Relaxed surfaces of Pr2NI (P63/mmc)

Miller indices refer to the conventional cell with roughly a = 3.8 Å, c = 15.3 Å. A slab's termination, or an adsorbate's site, needn't be the most stable one. Unless it was free, the lattice is the bulk crystal's, which may come from another functional.

A (0001) slab (4 I, 4 N and 8 Pr atoms), relaxed in r2SCAN:
16
Lattice="3.8499 0 0 0 6.6683 0 0 0 30.8652" pbc="T T F"
I 1.925 5.588 7.893
Pr 1.925 1.087 10.32
Pr 0 4.465 10.286
N 0 6.649 11.547
N 1.925 3.34 11.563
Pr 0 2.223 12.92
Pr 1.925 5.549 12.934
I 1.925 1.106 15.436
I 0 4.44 15.429
Pr 0 2.215 17.931
Pr 1.925 5.557 17.945
N 0 0.006 19.302
N 1.925 3.314 19.318
Pr 0 4.421 20.545
Pr 1.925 1.131 20.579
I 0 2.254 22.972

A (0001) slab (2 I, 2 N and 4 Pr atoms), relaxed in r2SCAN with the first 3 atoms held:
8
Lattice="3.8499 0 0 -1.925 3.3341 0 0 0 28.3416" pbc="T T F"
I 0 2.223 12.909
Pr 1.925 1.111 15.433
N 0 0 16.735
Pr 0 2.223 7.769
N 0 0 9.072
Pr 1.925 1.111 10.396
Pr 0 2.223 18.114
I 1.925 1.111 20.401
